Relaxed crystal structures

BaSCl (Immm), relaxed in r2SCAN+rVV10:
{"group": "Immm", "cell": {"a": 4.479, "b": 5.74, "c": 14.902}, "sites": [["Ba", "4i", 0, 0, 0.3636], ["S", "4g", 0, 0.3146, 0], ["Cl", "4j", 0.5, 0, 0.2178]]}

BaSI (Immm), relaxed in r2SCAN+rVV10:
{"group": "Immm", "cell": {"a": 4.517, "b": 6.822, "c": 15.016}, "sites": [["Ba", "4i", 0, 0, 0.367], ["S", "4g", 0, 0.3444, 0], ["I", "4j", 0.5, 0, 0.1898]]}
